Relaxed structures from a DFT study of Si on Ga's site at the threading edge (a-type) dislocation in GaN (P63mc)

They can include metastable forms and reference structures, such as a clean host or a free molecule. Learned potentials proposed many of the starting structures, and made any amorphous part.

The defect in the dipole's cell (Ga339N340Si, charge -1), relaxed in r2SCAN:
680
Lattice="27.1075 0 -0.0001 1.6682 27.6389 -0.0003 0 0 10.3674" pbc="T T T"
Ga 19.439 0.158 0.007
Ga 16.057 0.32 0.009
Ga 12.653 0.537 0.006
Ga 5.901 0.693 0
Ga 9.264 0.699 0.003
Ga 17.815 2.941 0.002
Ga 21.123 2.883 0
Ga 14.461 3.098 0.002
Ga 11.05 3.311 0.001
Ga 7.591 3.464 0.001
Ga 18.042 8.448 0
Ga 14.96 8.586 0.001
Ga 19.65 11.204 -0.001
Ga 16.62 11.344 0.002
Ga 13.628 11.54 -0.001
Ga 18.193 14.104 0.002
Ga 15.206 14.301 0.002
Ga 12.225 14.516 0.001
Ga 19.765 16.859 0.001
Ga 16.789 17.061 0.007
Ga 13.786 17.252 0.006
Ga 10.733 17.377 0.002
Ga 18.466 19.803 0.001
Ga 15.431 19.984 0.01
Ga 12.335 20.111 0.006
Ga 9.203 20.169 0
Ga 17.311 22.642 0.013
Ga 14.071 22.803 0.008
Ga 10.839 22.895 0.002
Ga 22.772 24.977 0.007
Ga 19.324 25.145 0.013
Ga 15.904 25.414 0.01
Ga 9.24 25.633 0
Ga 12.553 25.574 0.005
Ga 24.948 22.412 0.052
N 24.119 19.435 1.652
N 21.161 8.386 1.948
N 24.295 8.406 1.944
N 27.409 8.521 1.942
N 14.952 8.603 1.949
N 3.34 8.737 1.936
N 11.94 8.814 1.937
N 6.168 9.145 1.891
N 9.125 9.199 1.886
N 19.651 11.209 1.94
N 22.711 11.168 1.935
N 25.766 11.251 1.931
N 16.626 11.364 1.946
N 1.664 11.459 1.931
N 13.633 11.563 1.942
N 4.595 11.774 1.92
N 10.7 11.835 1.923
N 7.641 11.925 1.917
N 21.192 13.949 1.926
N 24.225 13.966 1.914
N 18.202 14.122 1.942
N 27.215 14.181 1.921
N 15.218 14.326 1.945
N 3.069 14.461 1.925
N 12.239 14.538 1.938
N 6.107 14.627 1.928
N 9.189 14.651 1.932
N 22.709 16.633 1.875
N 19.771 16.863 1.937
N 25.685 16.867 1.905
N 16.797 17.089 1.949
N 1.529 17.174 1.92
N 4.566 17.345 1.929
N 13.794 17.272 1.947
N 7.649 17.415 1.937
N 10.739 17.389 1.942
N 18.472 19.827 1.947
N 27.013 19.887 1.892
N 2.953 20.05 1.923
N 6.069 20.149 1.938
N 9.208 20.171 1.946
N 24.941 22.479 1.933
N 28.206 22.667 1.941
N 4.361 22.82 1.944
N 19.438 0.149 1.976
N 22.785 0.155 1.967
N 16.051 0.303 1.974
N 26.198 0.316 1.96
N 2.501 0.5 1.961
N 12.652 0.508 1.972
N 5.901 0.671 1.968
N 9.263 0.68 1.973
N 17.813 2.925 1.967
N 21.121 2.872 1.964
N 24.44 2.912 1.961
N 0.709 3.053 1.96
N 14.456 3.075 1.968
N 4.127 3.247 1.966
N 11.049 3.28 1.971
N 7.59 3.454 1.982
N 19.515 5.631 1.959
N 22.764 5.616 1.956
N 16.254 5.723 1.962
N 26.037 5.681 1.956
N 2.257 5.834 1.96
N 12.943 5.89 1.966
N 5.675 6.104 1.973
N 9.529 6.166 1.974
N 18.038 8.455 1.95
N 21.408 19.617 1.984
N 15.433 19.997 1.953
N 12.338 20.117 1.951
N 17.359 22.626 1.979
N 14.085 22.792 1.966
N 7.607 22.895 1.951
N 10.844 22.885 1.958
N 22.773 24.998 1.981
N 19.31 25.16 1.983
N 26.268 25.227 1.954
N 2.563 25.407 1.951
N 15.902 25.386 1.974
N 5.921 25.56 1.956
N 9.24 25.615 1.963
N 12.553 25.554 1.968
N 20.765 22.376 2.077
Ga 22.763 18.422 2.481
Ga 25.623 18.728 2.493
Ga 26.57 21.692 2.544
Ga 19.459 2.002 2.595
Ga 22.783 2.003 2.591
Ga 16.104 2.145 2.597
Ga 26.156 2.146 2.59
Ga 2.453 2.332 2.593
Ga 12.712 2.347 2.599
Ga 5.887 2.525 2.598
Ga 9.293 2.537 2.6
Ga 21.135 4.715 2.592
Ga 17.864 4.769 2.594
Ga 24.412 4.753 2.59
Ga 0.626 4.884 2.59
Ga 14.558 4.913 2.594
Ga 4.018 5.078 2.597
Ga 11.172 5.118 2.598
Ga 7.577 5.314 2.636
Ga 19.579 7.473 2.594
Ga 22.735 7.456 2.591
Ga 25.89 7.518 2.59
Ga 16.443 7.563 2.595
Ga 1.906 7.656 2.591
Ga 13.352 7.713 2.595
Ga 4.937 7.867 2.594
Ga 10.351 7.921 2.593
Ga 21.171 10.222 2.59
Ga 24.262 10.242 2.586
Ga 18.095 10.295 2.594
Ga 15.063 10.448 2.594
Ga 27.331 10.358 2.586
Ga 3.234 10.576 2.585
Ga 12.07 10.654 2.59
Ga 6.153 10.94 2.587
Ga 9.152 10.982 2.587
Ga 19.655 13.038 2.59
Ga 22.715 12.994 2.58
Ga 25.773 13.079 2.576
Ga 16.65 13.207 2.593
Ga 1.666 13.298 2.578
Ga 13.663 13.408 2.592
Ga 4.628 13.588 2.585
Ga 10.687 13.644 2.591
Ga 7.653 13.723 2.588
Ga 21.192 15.758 2.584
Ga 24.251 15.778 2.559
Ga 18.219 15.962 2.589
Ga 27.236 16.015 2.571
Ga 15.241 16.172 2.595
Ga 3.09 16.292 2.578
Ga 6.121 16.446 2.586
Ga 12.237 16.365 2.594
Ga 9.188 16.469 2.591
Ga 19.868 18.693 2.581
Ga 16.901 18.934 2.599
Ga 1.464 19.017 2.565
Ga 13.853 19.107 2.596
Ga 4.53 19.176 2.578
Ga 7.641 19.244 2.586
Ga 10.76 19.219 2.592
Ga 18.947 21.618 2.584
Ga 15.671 21.82 2.594
Ga 2.759 21.875 2.569
Ga 12.44 21.948 2.594
Ga 5.999 21.979 2.581
Ga 9.221 22.003 2.589
Ga 20.988 24.214 2.599
Ga 24.589 24.219 2.56
Ga 17.547 24.448 2.604
Ga 28.007 24.485 2.565
Ga 4.272 24.649 2.579
Ga 14.189 24.625 2.597
Ga 7.59 24.73 2.587
Ga 10.882 24.722 2.592
Ga 22.783 26.87 2.591
Ga 19.379 27.008 2.593
Ga 26.195 27.04 2.586
Ga 2.499 27.233 2.585
Ga 15.975 27.22 2.6
Ga 5.898 27.399 2.589
Ga 12.593 27.396 2.596
Ga 9.25 27.46 2.593
Ga 7.662 8.438 2.717
Ga 22.263 21.219 2.72
N 22.709 18.374 4.41
N 25.596 18.717 4.431
N 23.171 21.285 4.438
N 24.412 4.771 4.549
N 0.622 4.907 4.549
N 19.581 7.471 4.541
N 22.734 7.457 4.539
N 25.885 7.518 4.535
N 1.891 7.648 4.53
N 16.452 7.557 4.541
N 13.374 7.699 4.535
N 4.908 7.844 4.523
N 10.391 7.892 4.521
N 7.669 8.147 4.511
N 21.17 10.21 4.533
N 24.267 10.23 4.528
N 18.089 10.277 4.536
N 27.34 10.343 4.526
N 15.056 10.425 4.536
N 3.245 10.558 4.524
N 12.063 10.633 4.529
N 6.171 10.895 4.505
N 9.14 10.941 4.503
N 19.643 13.014 4.528
N 22.718 12.975 4.519
N 25.789 13.06 4.514
N 16.63 13.175 4.534
N 1.681 13.281 4.52
N 13.645 13.382 4.535
N 4.646 13.562 4.517
N 10.673 13.62 4.523
N 7.655 13.701 4.516
N 21.181 15.728 4.516
N 24.26 15.754 4.493
N 18.185 15.915 4.527
N 27.236 16.006 4.509
N 15.221 16.144 4.539
N 3.101 16.27 4.517
N 12.222 16.344 4.534
N 6.127 16.43 4.523
N 9.183 16.453 4.529
N 19.785 18.62 4.508
N 16.878 18.907 4.544
N 1.457 18.995 4.511
N 13.841 19.09 4.543
N 4.528 19.165 4.525
N 7.639 19.236 4.533
N 10.753 19.209 4.539
N 26.56 21.681 4.519
N 2.746 21.878 4.53
N 5.994 21.985 4.539
N 9.219 22.008 4.545
N 24.55 24.299 4.541
N 28.003 24.517 4.535
N 4.272 24.672 4.543
N 7.59 24.748 4.549
N 2.501 27.268 4.55
N 19.456 2.033 4.561
N 22.786 2.03 4.557
N 16.1 2.18 4.56
N 26.156 2.175 4.553
N 2.455 2.367 4.556
N 12.71 2.38 4.564
N 5.889 2.55 4.567
N 9.29 2.56 4.57
N 21.136 4.731 4.551
N 17.866 4.787 4.553
N 14.563 4.934 4.554
N 4.015 5.107 4.559
N 11.177 5.143 4.562
N 7.585 5.326 4.594
N 18.912 21.609 4.553
N 15.66 21.819 4.556
N 12.436 21.951 4.552
N 20.973 24.257 4.581
N 17.543 24.477 4.573
N 14.186 24.645 4.561
N 10.881 24.738 4.555
N 22.772 26.909 4.569
N 19.371 27.06 4.563
N 26.19 27.07 4.555
N 15.971 27.255 4.565
N 5.901 27.427 4.554
N 12.59 27.422 4.563
N 9.25 27.483 4.559
Ga 24.005 19.608 5.024
Ga 24.719 22.419 5.03
Ga 25.66 16.906 5.131
Ga 26.952 19.869 5.136
Ga 28.143 22.676 5.14
Ga 19.437 0.178 5.19
Ga 22.786 0.174 5.183
Ga 16.046 0.342 5.194
Ga 26.189 0.334 5.18
Ga 2.497 0.527 5.18
Ga 12.651 0.538 5.191
Ga 5.9 0.691 5.183
Ga 9.264 0.698 5.187
Ga 17.813 2.947 5.186
Ga 21.124 2.888 5.184
Ga 24.441 2.932 5.18
Ga 0.704 3.077 5.18
Ga 14.456 3.103 5.186
Ga 4.125 3.278 5.181
Ga 11.049 3.311 5.184
Ga 7.591 3.463 5.184
Ga 19.517 5.638 5.182
Ga 22.764 5.624 5.18
Ga 16.26 5.73 5.181
Ga 26.033 5.692 5.177
Ga 2.248 5.846 5.174
Ga 12.951 5.899 5.175
Ga 5.675 6.126 5.171
Ga 9.525 6.197 5.17
Ga 18.04 8.446 5.184
Ga 21.162 8.381 5.182
Ga 24.294 8.402 5.179
Ga 27.405 8.512 5.179
Ga 14.958 8.586 5.185
Ga 3.333 8.719 5.179
Ga 11.951 8.792 5.181
Ga 6.204 9.09 5.162
Ga 9.101 9.144 5.158
Ga 19.646 11.194 5.184
Ga 22.714 11.158 5.178
Ga 25.774 11.24 5.175
Ga 16.617 11.341 5.185
Ga 1.672 11.445 5.173
Ga 13.627 11.54 5.183
Ga 4.616 11.748 5.172
Ga 10.683 11.808 5.177
Ga 7.644 11.902 5.173
Ga 21.19 13.93 5.181
Ga 24.234 13.957 5.169
Ga 18.185 14.09 5.186
Ga 27.22 14.177 5.165
Ga 15.204 14.302 5.185
Ga 3.084 14.443 5.171
Ga 12.224 14.517 5.184
Ga 6.114 14.613 5.176
Ga 9.184 14.636 5.18
Ga 22.723 16.639 5.168
Ga 19.736 16.798 5.192
Ga 16.784 17.064 5.191
Ga 1.529 17.161 5.161
Ga 4.565 17.336 5.173
Ga 13.783 17.253 5.19
Ga 7.647 17.408 5.18
Ga 10.732 17.377 5.185
Ga 18.464 19.796 5.218
Ga 2.928 20.047 5.166
Ga 15.43 19.983 5.197
Ga 6.058 20.148 5.176
Ga 12.336 20.111 5.19
Ga 9.203 20.169 5.183
Ga 17.332 22.64 5.207
Ga 4.338 22.831 5.168
Ga 14.085 22.802 5.191
Ga 7.6 22.905 5.179
Ga 10.843 22.894 5.185
Ga 22.768 25.029 5.2
Ga 19.29 25.233 5.222
Ga 26.232 25.214 5.17
Ga 2.546 25.426 5.171
Ga 15.902 25.414 5.198
Ga 5.915 25.579 5.178
Ga 9.239 25.632 5.184
Ga 12.554 25.573 5.189
Ga 21.339 19.293 5.305
Ga 20.464 22.539 5.331
N 24.098 19.526 6.956
N 24.899 22.453 7.032
N 26.191 0.304 7.144
N 2.5 0.498 7.144
N 21.123 2.871 7.148
N 24.438 2.909 7.145
N 0.706 3.049 7.145
N 19.516 5.632 7.143
N 22.764 5.616 7.14
N 16.254 5.724 7.146
N 26.036 5.68 7.14
N 2.255 5.833 7.144
N 12.942 5.891 7.149
N 21.162 8.387 7.132
N 24.295 8.408 7.128
N 18.038 8.456 7.134
N 27.407 8.522 7.126
N 14.951 8.602 7.133
N 3.339 8.738 7.12
N 11.938 8.815 7.121
N 6.167 9.145 7.075
N 9.124 9.199 7.069
N 19.652 11.211 7.126
N 22.712 11.171 7.119
N 25.764 11.255 7.116
N 16.623 11.359 7.129
N 1.661 11.462 7.115
N 13.632 11.561 7.125
N 4.594 11.774 7.104
N 10.698 11.835 7.107
N 7.64 11.925 7.101
N 21.195 13.955 7.112
N 24.222 13.978 7.101
N 18.195 14.112 7.125
N 27.208 14.187 7.104
N 15.214 14.322 7.128
N 3.066 14.461 7.109
N 12.236 14.537 7.122
N 6.105 14.627 7.112
N 9.187 14.65 7.116
N 22.714 16.685 7.093
N 19.74 16.839 7.119
N 25.67 16.892 7.074
N 16.784 17.08 7.131
N 1.525 17.173 7.101
N 4.562 17.346 7.113
N 13.786 17.27 7.13
N 7.646 17.415 7.12
N 10.735 17.388 7.126
N 21.317 19.544 7.105
N 18.427 19.822 7.141
N 26.998 19.873 7.085
N 15.41 19.996 7.137
N 2.949 20.052 7.109
N 6.065 20.149 7.121
N 12.328 20.118 7.134
N 9.203 20.171 7.129
N 17.3 22.63 7.15
N 28.213 22.679 7.096
N 4.361 22.822 7.123
N 14.065 22.796 7.145
N 7.604 22.896 7.133
N 10.836 22.887 7.14
N 26.251 25.192 7.138
N 2.561 25.405 7.132
N 5.92 25.56 7.139
N 9.238 25.616 7.146
N 22.781 0.145 7.152
N 19.435 0.152 7.159
N 16.042 0.318 7.159
N 12.648 0.512 7.155
N 5.9 0.672 7.152
N 9.261 0.681 7.156
N 17.813 2.928 7.152
N 14.453 3.081 7.152
N 4.126 3.247 7.15
N 11.047 3.282 7.155
N 7.59 3.455 7.166
N 5.674 6.104 7.157
N 9.528 6.167 7.158
N 20.499 22.457 7.157
N 22.763 24.981 7.173
N 19.281 25.205 7.181
N 15.891 25.394 7.157
N 12.548 25.557 7.151
Ga 24.244 15.792 7.749
Ga 27.226 16.021 7.744
Ga 22.695 18.489 7.746
Ga 25.626 18.704 7.713
Ga 1.469 19.009 7.747
Ga 26.675 21.692 7.727
Ga 19.46 2.003 7.78
Ga 22.782 1.997 7.776
Ga 26.152 2.139 7.774
Ga 16.1 2.152 7.784
Ga 2.452 2.332 7.777
Ga 12.711 2.35 7.783
Ga 5.886 2.525 7.782
Ga 9.292 2.538 7.784
Ga 21.136 4.714 7.776
Ga 17.864 4.771 7.778
Ga 24.412 4.75 7.774
Ga 0.625 4.881 7.774
Ga 14.557 4.916 7.779
Ga 4.017 5.078 7.781
Ga 11.171 5.119 7.782
Ga 7.577 5.314 7.82
Ga 19.579 7.473 7.778
Ga 22.735 7.456 7.775
Ga 25.89 7.518 7.774
Ga 16.443 7.564 7.779
Ga 1.905 7.656 7.775
Ga 13.351 7.713 7.779
Ga 4.936 7.867 7.777
Ga 10.35 7.921 7.777
Ga 21.172 10.224 7.775
Ga 24.262 10.244 7.771
Ga 18.095 10.295 7.779
Ga 15.061 10.446 7.779
Ga 27.329 10.361 7.77
Ga 3.232 10.577 7.768
Ga 12.069 10.653 7.774
Ga 6.152 10.94 7.77
Ga 9.15 10.982 7.77
Ga 19.656 13.041 7.776
Ga 22.714 12.998 7.767
Ga 25.769 13.084 7.762
Ga 16.646 13.201 7.779
Ga 1.662 13.302 7.761
Ga 13.66 13.405 7.776
Ga 4.626 13.588 7.768
Ga 10.685 13.644 7.775
Ga 7.651 13.723 7.772
Ga 21.187 15.773 7.762
Ga 18.202 15.948 7.784
Ga 15.231 16.167 7.779
Ga 3.087 16.29 7.761
Ga 6.119 16.446 7.769
Ga 12.232 16.363 7.778
Ga 9.185 16.468 7.774
Ga 19.821 18.683 7.803
Ga 16.871 18.925 7.787
Ga 13.839 19.105 7.782
Ga 4.529 19.175 7.763
Ga 7.638 19.243 7.771
Ga 10.753 19.218 7.777
Ga 23.794 21.153 7.834
Ga 18.892 21.621 7.801
Ga 15.643 21.822 7.783
Ga 2.771 21.877 7.751
Ga 12.428 21.949 7.777
Ga 5.999 21.98 7.763
Ga 9.217 22.004 7.772
Ga 20.953 24.162 7.822
Ga 24.576 24.242 7.76
Ga 17.535 24.447 7.785
Ga 28.017 24.49 7.758
Ga 14.183 24.626 7.78
Ga 4.274 24.65 7.763
Ga 7.589 24.731 7.77
Ga 10.879 24.723 7.776
Ga 22.77 26.862 7.781
Ga 19.369 27.025 7.795
Ga 26.187 27.026 7.769
Ga 2.5 27.232 7.769
Ga 15.972 27.224 7.784
Ga 5.897 27.399 7.772
Ga 12.591 27.398 7.78
Ga 9.249 27.461 7.777
Ga 7.661 8.438 7.9
N 19.458 2.02 9.746
N 22.785 2.022 9.741
N 16.105 2.168 9.747
N 26.155 2.175 9.735
N 2.456 2.37 9.739
N 12.711 2.38 9.748
N 21.136 4.727 9.735
N 17.867 4.783 9.737
N 24.411 4.77 9.732
N 0.622 4.907 9.732
N 14.566 4.93 9.739
N 4.015 5.108 9.743
N 11.178 5.142 9.746
N 19.582 7.471 9.725
N 22.734 7.457 9.723
N 25.884 7.519 9.719
N 1.89 7.65 9.714
N 16.454 7.557 9.725
N 13.376 7.698 9.719
N 4.908 7.845 9.707
N 10.391 7.892 9.705
N 7.669 8.147 9.695
N 21.171 10.214 9.717
N 24.265 10.235 9.712
N 18.093 10.282 9.721
N 27.336 10.347 9.71
N 15.059 10.426 9.721
N 3.244 10.557 9.708
N 12.064 10.632 9.713
N 6.171 10.895 9.689
N 9.141 10.941 9.687
N 19.653 13.028 9.713
N 22.716 12.985 9.703
N 25.78 13.072 9.699
N 16.638 13.18 9.72
N 1.681 13.28 9.702
N 13.647 13.381 9.719
N 4.646 13.561 9.7
N 10.674 13.619 9.707
N 7.656 13.7 9.7
N 21.194 15.765 9.69
N 24.242 15.788 9.677
N 18.205 15.93 9.722
N 27.237 16.005 9.684
N 15.223 16.141 9.723
N 3.102 16.267 9.7
N 12.223 16.343 9.719
N 6.128 16.429 9.707
N 9.183 16.452 9.712
N 22.76 18.546 9.695
N 19.856 18.658 9.732
N 25.551 18.712 9.678
N 16.872 18.895 9.73
N 1.455 18.984 9.69
N 13.838 19.088 9.729
N 4.529 19.161 9.708
N 7.639 19.235 9.717
N 10.752 19.207 9.724
N 23.858 21.054 9.67
N 26.713 21.698 9.679
N 15.623 21.822 9.745
N 2.79 21.878 9.709
N 6.007 21.984 9.721
N 9.219 22.007 9.729
N 12.424 21.951 9.736
N 24.578 24.248 9.725
N 28.025 24.523 9.722
N 14.181 24.647 9.746
N 4.28 24.674 9.727
N 7.593 24.748 9.733
N 10.88 24.739 9.739
N 26.192 27.064 9.733
N 2.506 27.274 9.732
N 15.97 27.256 9.749
N 5.903 27.429 9.738
N 12.589 27.424 9.747
N 9.251 27.484 9.743
N 5.89 2.552 9.751
N 9.291 2.561 9.754
N 7.585 5.327 9.777
N 18.793 21.624 9.757
N 20.989 24.131 9.795
N 17.531 24.479 9.754
N 22.774 26.88 9.754
N 19.382 27.02 9.763
Ga 6.204 9.089 10.345
Ga 9.101 9.144 10.342
Ga 22.705 16.72 10.333
Ga 25.67 16.873 10.349
Ga 1.531 17.156 10.35
Si 24.09 19.482 10.321
Ga 21.341 19.811 10.341
Ga 26.976 19.886 10.328
Ga 2.932 20.044 10.349
Ga 22.785 0.162 10.365
Ga 26.19 0.334 10.363
Ga 2.499 0.531 10.365
Ga 24.439 2.929 10.364
Ga 0.704 3.078 10.364
Ga 4.126 3.28 10.365
Ga 19.518 5.637 10.366
Ga 22.763 5.623 10.364
Ga 16.262 5.729 10.365
Ga 26.031 5.692 10.36
Ga 2.248 5.847 10.357
Ga 12.953 5.897 10.359
Ga 5.675 6.127 10.354
Ga 9.526 6.197 10.354
Ga 21.162 8.384 10.365
Ga 24.293 8.405 10.363
Ga 27.403 8.514 10.362
Ga 3.333 8.719 10.363
Ga 11.952 8.791 10.365
Ga 22.713 11.166 10.362
Ga 25.77 11.247 10.358
Ga 1.672 11.445 10.357
Ga 4.617 11.747 10.356
Ga 10.684 11.807 10.361
Ga 7.644 11.901 10.357
Ga 21.196 13.961 10.36
Ga 24.224 13.98 10.351
Ga 27.222 14.175 10.35
Ga 3.085 14.441 10.355
Ga 6.115 14.612 10.36
Ga 9.184 14.635 10.364
Ga 4.567 17.333 10.358
Ga 7.647 17.407 10.364
Ga 6.06 20.147 10.36
Ga 20.696 22.173 10.357
Ga 28.219 22.688 10.356
Ga 4.361 22.833 10.357
Ga 7.605 22.905 10.364
Ga 26.243 25.213 10.362
Ga 2.557 25.435 10.359
Ga 5.919 25.582 10.362
